Relaxed surfaces of Bi2RuO6 (P-1)

Miller indices refer to the conventional cell with roughly a = 7.4 Å, b = 11.3 Å, c = 6.5 Å, alpha = 63.3°, beta = 85.9°, gamma = 77.3°. A slab's termination, or an adsorbate's site, needn't be the most stable one. Unless it was free, the lattice is the bulk crystal's, which may come from another functional.

A (100) slab (16 Bi, 48 O and 8 Ru atoms, net moment 0.6 μB), relaxed in r2SCAN with the first 26 atoms held:
72
Lattice="6.5313 0 0 1.3938 10.0708 0 0 0 28.3625" pbc="T T F"
O 5.493 5.467 11.6
O 3.29 9.871 11.951
Bi 2.101 1.935 12.063
O 5.693 2.465 12.142
O 3.518 7.141 12.303
Bi 1.903 8.48 12.624
O 6.819 9.819 12.945
O 3.25 4.425 13.106
Bi 6.843 4.955 13.185
O 7.047 7.089 13.297
O 3.45 1.423 13.648
Ru 5.389 1.526 13.827
O 0.805 1.581 13.968
Bi 5.264 7.959 14.394
O 5.155 5.804 14.482
O 2.68 8.83 14.526
O 5.192 3.227 14.708
Ru 3.79 4.54 15.009
O 2.315 5.823 15.197
O 5.143 0.612 15.54
O 2.398 3.29 15.54
Bi 2.19 1.144 15.561
O 6.646 7.644 16.012
Bi 2.157 7.685 16.206
O 4.2 7.725 16.4
O 4.31 4.687 16.872
O 2.454 0.934 7.146
O 2.698 7.247 7.133
O 3.81 4.324 7.172
Bi 4.589 9.025 7.27
O 5.168 6.525 7.526
Ru 3.5 5.926 7.923
Bi 2.701 2.687 8.319
O 4.74 2.095 8.53
O 1.869 5.106 8.475
O 6.071 9.06 8.727
Bi 1.616 9.658 8.859
O 3.641 8.94 9.17
O 6.481 3.743 9.743
Bi 6.782 5.871 9.678
O 3.916 6.198 9.693
O 0.236 1.22 10.162
Ru 5.29 2.453 10.265
O 3.725 3.657 10.514
O 1.173 8.332 10.605
O 3.772 1.112 10.728
Bi 5.11 9.042 10.784
O 1.62 5.362 11.325
Ru 3.552 5.346 11.485
O 0.51 2.055 16.822
Bi 0.703 4.192 16.783
O 2.1 9.612 17.179
Ru 5.704 0.77 17.314
O 4.263 1.983 17.742
O 5.887 9.486 18.019
O 1.588 6.772 18.069
Bi 5.47 7.177 18.052
O 2.109 3.786 18.327
Ru 4.096 3.795 18.62
O 6.014 3.877 18.768
Bi 2.771 0.255 18.957
O 6.381 0.982 19.311
O 4.037 5.581 19.319
O 4.022 8.279 19.287
Bi 2.424 6.781 20.05
O 3.587 3.016 20.168
Bi 1.096 3.33 20.205
O 3.942 0.28 20.848
O 1.158 5.232 20.831
Ru 5.709 0.415 20.902
O 1.295 8.958 21.207
O 6.295 1.707 21.88

A (211) slab (32 Bi, 96 O and 16 Ru atoms, net moment 4 μB), relaxed in r2SCAN with the first 60 atoms held:
144
Lattice="10.1668 0 0 -3.2966 14.1624 0 0 0 27.1011" pbc="T T F"
O 9.672 0.88 11.289
O 0.785 10.526 11.251
O 5.129 5.783 11.377
Bi 4.321 1.354 11.845
O 7.676 6.006 11.769
O 3.283 10.723 11.765
Bi 5.437 10.789 11.828
Ru 7.916 0.192 11.908
O 2.179 1.219 11.896
Bi 0.61 2.58 11.914
O 9.209 3.941 11.932
Ru 3.472 4.968 11.92
Bi -0.34 6.122 11.939
Ru 6.237 7.289 11.911
Bi -1.038 9.661 11.914
Ru 1.854 12.034 11.917
Bi -1.735 13.2 11.889
Bi 7.067 3.806 11.984
Bi 2.654 8.534 12.001
O 4.808 8.599 12.063
O 0.415 13.317 12.059
O 1.716 4.281 12.539
O 2.962 13.539 12.452
O 7.306 8.796 12.577
O 7.594 1.778 13.002
O 3.103 6.522 13.039
O -1.358 11.303 13.102
O 0.168 8.5 13.181
O 4.443 3.967 13.286
O 5.559 13.386 13.326
O 6.049 6.774 13.815
O 1.637 11.518 13.775
O 0.158 2.241 13.92
O -1.613 13.6 13.999
O 7.389 4.219 14.062
O 2.898 8.963 14.099
O 3.186 1.945 14.524
O -1.39 6.46 14.562
O 4.233 11.364 14.649
O 5.684 2.141 15.038
O 6.781 11.586 15.042
Bi 7.838 2.207 15.101
Bi 3.425 6.934 15.117
Bi 1.363 1.08 15.187
Ru 4.255 3.452 15.19
Bi 0.666 4.619 15.162
Ru 7.02 5.773 15.181
O 1.283 6.799 15.169
Bi -0.285 8.161 15.187
O -1.853 9.522 15.205
Ru 2.576 10.548 15.193
Bi -1.236 11.703 15.212
Ru 5.342 12.869 15.184
O 7.209 0.018 15.336
O 2.816 4.735 15.332
Bi 6.172 9.387 15.256
Bi 1.759 14.114 15.273
O 5.363 4.958 15.724
O 9.707 0.215 15.85
O 0.82 9.861 15.812
O 0.025 2.135 7.241
O 7.973 5.051 7.264
O 3.253 0.463 7.402
O 5.101 9.789 7.361
O 6.043 7.18 7.528
O 1.734 6.175 7.62
O 1.398 12.204 7.59
Bi -0.402 4.1 8.11
O 5.938 0.319 8.158
O 7.586 9.189 8.221
O 6.705 12.637 8.197
O 5.678 3.073 8.443
O -0.047 9.907 8.423
O 4.081 5.225 8.513
Ru 5.826 8.672 8.458
Bi -1.811 11.226 8.51
Ru 0.907 13.66 8.495
Bi -0.469 7.624 8.625
O 8.444 0.486 8.651
Bi 0.457 0.819 8.717
Bi 3.541 2.999 8.733
Bi 6.529 5.205 8.7
Bi 4.726 12.323 8.694
Ru 7.013 1.67 8.861
Ru 2.826 6.61 8.9
O 3.956 7.991 8.955
Bi 1.837 10.379 9.059
O 8.106 3.205 9.284
O 1.52 8.049 9.343
O -0.614 12.931 9.312
O 5.367 10.385 9.743
O 4.049 1.043 9.775
O 0.937 2.826 9.843
O -0.438 5.738 9.798
O 6.402 7.76 10.09
O 2.037 12.465 10.061
O 2.426 5.913 10.539
O -2.104 10.934 10.592
O 6.79 1.273 10.654
O -0.838 8.052 10.69
O 3.84 3.415 10.805
O 5.008 12.825 10.773
O 6.652 7.326 16.296
O 2.188 12.078 16.328
O 1.163 2.689 16.411
O 3.702 9.467 16.447
O -0.867 13.97 16.509
O 8.066 4.827 16.562
O 4.09 2.981 17.011
O 5.159 12.438 17.04
O 0.763 5.003 17.303
O -0.612 7.915 17.258
O 6.443 9.698 17.326
O 5.125 0.356 17.358
O 8.972 2.692 17.758
O 2.386 7.536 17.817
O -2.357 11.972 17.789
Bi 8.655 0.362 18.042
O 6.536 2.75 18.146
Ru 7.666 4.131 18.201
Ru 3.479 9.071 18.24
Bi 3.963 5.536 18.401
Bi 6.951 7.742 18.368
Bi -0.132 9.922 18.384
O 2.049 10.255 18.45
Bi 2.47 12.58 18.408
Bi 0.794 3.117 18.476
Ru 4.666 2.069 18.643
O 6.411 5.515 18.588
Ru 6.289 11.243 18.606
Bi -1.16 13.677 18.591
O 0.372 0.834 18.678
O 4.814 7.668 18.658
O 2.906 1.551 18.88
O 4.555 10.422 18.943
O 0.491 12.267 18.904
Bi 0.728 6.641 18.992
O 8.758 4.566 19.481
O 5.798 12.699 19.511
O 4.449 3.561 19.573
O 5.392 0.952 19.741
O 7.239 10.278 19.699
O 2.52 5.69 19.837
O 0.301 8.606 19.86

A (121) slab (24 Bi, 72 O and 12 Ru atoms), relaxed in r2SCAN with the first 47 atoms held:
108
Lattice="9.4932 0 0 -2.7783 10.915 0 0 0 29.7096" pbc="T T F"
O 0.743 6.857 11.722
O 6.162 10.409 11.71
O 4.662 2.905 11.778
O -1.205 8.762 12.133
O 7.003 1.297 12.158
O 2.736 5.04 12.255
Bi 6.453 3.239 12.82
Ru 2.346 6.894 12.846
Ru -1.711 10.498 12.794
O 0.677 1.438 13.384
O 5.904 5.18 13.481
O 1.84 8.63 13.506
O 8.244 3.573 13.862
O 3.967 6.983 13.93
O -0.108 10.535 13.917
Bi 3.069 2.812 13.993
Bi 4.327 9.894 14.01
Bi -1.057 6.311 14.06
O 1.233 6.075 14.222
O 6.645 9.734 14.185
O 5.298 2.429 14.31
O 7.507 0.849 14.985
O 2.419 10.625 15.049
Bi -0.365 2.142 15.094
O 3.566 4.574 15.138
Ru 5.041 5.824 15.125
O 6.535 7.069 15.087
O -0.55 8.13 15.1
Ru 0.944 9.375 15.063
O 1.256 3.435 15.202
O 3.466 1.854 15.878
O -0.66 5.465 16.002
O 4.752 9.124 15.965
Bi 7.042 8.888 16.128
Bi 5.694 1.472 16.194
Bi 1.658 5.305 16.177
O 0.519 0.711 16.325
O 6.093 4.664 16.27
O 2.018 8.216 16.258
O 4.145 6.569 16.681
O 0.081 10.019 16.706
O 8.086 2.846 16.803
Ru 3.639 8.305 17.341
Bi 2.31 1.045 17.367
Ru 7.696 4.701 17.393
O 3.249 10.159 17.932
O 1.761 2.987 18.029
O 6.586 8.687 6.996
O -1.258 5.918 7.565
Bi 0.752 5.629 7.912
Ru 6.589 9.093 8.624
O 5.94 10.754 8.856
O 0.727 7.411 9.027
Bi 7.296 4.911 9.201
O 2.908 5.799 9.21
O -1.271 9.311 9.399
Bi 1.962 1.022 9.455
O 7.138 1.879 9.501
O -0.075 4.488 9.493
Bi 2.846 8.161 9.501
O 4.067 0.926 9.592
O 5.48 8.092 9.622
O 2.208 3.102 10.061
Ru 7.819 0.658 10.517
O 7.722 6.744 10.469
O 3.702 10.31 10.49
O -0.024 1.745 10.589
Bi 3.666 4.442 10.569
O 5.419 5.501 10.617
Ru -0.287 7.987 10.655
O 1.25 9.182 10.654
O 7.644 4.06 11.318
O 3.528 7.584 11.433
Bi 4.528 0.225 11.478
O 2.221 0.407 11.459
Bi 0.277 3.614 11.473
Bi 5.795 7.231 11.746
O 7.22 6.465 18.009
O 5.306 8.436 18.354
O 4.056 1.253 18.524
O -0.218 4.83 18.467
Bi 8.319 0.528 18.644
Bi 0.122 7.884 18.558
Bi 4.262 3.873 18.683
O 6.577 3.937 18.744
O 1.108 0.218 18.854
O 2.523 7.72 18.876
O 4.697 5.924 19.336
O -0.604 2.517 19.502
Ru 6.155 7.204 19.52
O 6.57 1.388 19.647
O 2.324 4.852 19.591
O 0.408 9.613 19.63
Ru 0.91 3.525 19.675
Bi 2.282 10.716 19.74
O -1.804 8.352 19.768
O 4.736 3.387 20.638
Bi 3.135 6.619 20.599
O 0.539 6.973 20.574
O 5.888 10.672 20.552
O 1.75 2.413 20.697
Bi 6.838 3.173 20.7
O 7.228 5.836 20.752
Bi -1.577 10.259 20.77
O 5.201 7.74 20.972
O 0.056 4.385 21.349
Ru -0.66 6.028 21.54
O -0.723 6.545 23.142

A (110) slab (16 Bi, 48 O and 8 Ru atoms, net moment 1 μB), relaxed in r2SCAN with the first 33 atoms held:
72
Lattice="6.5313 0 0 1.9029 11.1012 0 0 0 29.5832" pbc="T T F"
O 4.099 0.445 11.745
O 1.286 4.903 11.81
O 5.653 2.78 11.995
O 4.26 9.484 12.099
Bi 3.871 4.152 12.271
Ru 5.662 8.288 12.717
Bi 5.449 1.077 13.286
O 7.138 7.186 13.402
O 1.856 0.621 13.568
O 3.761 2.562 13.729
O 5.253 4.956 13.71
Bi 7.295 5.112 13.832
O 4.298 7.662 13.935
O 2.806 5.268 13.954
O 6.202 9.603 14.096
O 0.921 3.038 14.263
Bi 2.61 9.148 14.378
Ru 2.396 1.937 14.947
Bi 4.188 6.072 15.393
O 3.798 0.74 15.565
O 2.406 7.445 15.67
O 6.772 5.322 15.854
O 3.959 9.779 15.919
Ru 5.899 9.974 15.989
O 7.845 10.107 16.062
O 1.004 1.325 16.16
O 2.916 3.252 16.276
O 5.935 8.046 16.463
Bi 5.868 2.832 16.603
Bi 7.549 6.816 17.082
Bi 2.699 10.801 17.561
O 2.633 5.586 17.701
O 5.652 10.381 17.887
O 3.041 9.818 7.301
O 5.565 10.479 7.683
O 5.693 6.282 7.851
Bi 1.727 5.975 7.99
Ru 4.19 9.842 8.531
O 1.56 4.086 8.654
O 5.092 8.498 9.248
O 3.353 6.361 9.425
Ru 5.304 6.433 9.566
O 2.217 0.091 9.726
O 7.284 6.729 9.722
O 2.467 9.084 9.697
O 5.325 4.725 10.085
Bi 7.382 10.471 10.106
Bi 0.617 3.372 10.494
Bi 2.295 7.489 11.096
O 2.203 2.176 11.379
O 5.091 7.036 11.408
O 7.071 8.939 11.519
O 0.229 0.225 11.59
Ru 2.185 0.335 11.75
O 5.668 1.215 18.04
O 0.791 3.496 18.005
Ru 2.798 3.715 18.169
O 4.719 3.99 18.28
O 1.995 8.168 18.404
O 3.072 1.912 18.582
O 6.53 6.264 18.925
Ru 4.162 0.52 19.129
Bi 6.507 4.349 19.732
Bi 3.261 7.029 19.719
O 2.249 4.239 19.897
O 4.365 8.815 19.88
O 7.402 10.649 20.002
Bi 6.815 8.582 20.434
O 2.979 0.303 20.549
O 2.182 7.96 21.306
Bi 3.98 9.819 21.692
O 5.781 8.97 22.255

A (110) slab (16 Bi, 48 O and 8 Ru atoms, net moment 0.1 μB), relaxed in r2SCAN with the first 33 atoms held:
72
Lattice="6.5313 0 0 1.9029 11.1012 0 0 0 29.5832" pbc="T T F"
O 4.099 0.445 11.745
O 1.286 4.903 11.81
O 5.653 2.78 11.995
O 4.26 9.484 12.099
Bi 3.871 4.152 12.271
Ru 5.662 8.288 12.717
Bi 5.449 1.077 13.286
O 7.138 7.186 13.402
O 1.856 0.621 13.568
O 3.761 2.562 13.729
O 5.253 4.956 13.71
Bi 7.295 5.112 13.832
O 4.298 7.662 13.935
O 2.806 5.268 13.954
O 6.202 9.603 14.096
O 0.921 3.038 14.263
Bi 2.61 9.148 14.378
Ru 2.396 1.937 14.947
Bi 4.188 6.072 15.393
O 3.798 0.74 15.565
O 2.406 7.445 15.67
O 6.772 5.322 15.854
O 3.959 9.779 15.919
Ru 5.899 9.974 15.989
O 7.845 10.107 16.062
O 1.004 1.325 16.16
O 2.916 3.252 16.276
O 5.935 8.046 16.463
Bi 5.868 2.832 16.603
Bi 7.549 6.816 17.082
Bi 2.699 10.801 17.561
O 2.633 5.586 17.701
O 5.652 10.381 17.887
O 3.042 9.821 7.302
O 5.566 10.481 7.685
O 5.696 6.283 7.85
Bi 1.726 5.976 7.989
Ru 4.19 9.844 8.532
O 1.565 4.088 8.654
O 5.092 8.499 9.248
O 3.354 6.366 9.423
Ru 5.303 6.436 9.565
O 2.217 0.093 9.728
O 7.284 6.731 9.722
O 2.468 9.085 9.698
O 5.325 4.727 10.086
Bi 7.383 10.471 10.107
Bi 0.616 3.371 10.49
Bi 2.294 7.489 11.096
O 2.203 2.176 11.38
O 5.092 7.037 11.409
O 7.07 8.939 11.519
O 0.228 0.224 11.592
Ru 2.186 0.335 11.75
O 0.782 3.503 18.014
O 5.676 1.219 18.052
Ru 2.778 3.703 18.183
O 4.725 3.987 18.278
O 1.967 8.193 18.408
O 3.054 1.928 18.536
O 6.512 6.256 18.899
Ru 4.177 0.519 19.138
Bi 6.413 4.357 19.697
Bi 3.258 7.138 19.734
O 2.278 4.212 19.877
O 4.354 8.913 19.879
O 7.408 10.613 20.008
Bi 6.785 8.595 20.522
O 3 0.385 20.553
O 2.239 8.082 21.353
Bi 3.924 9.909 21.704
O 5.723 9.091 22.302
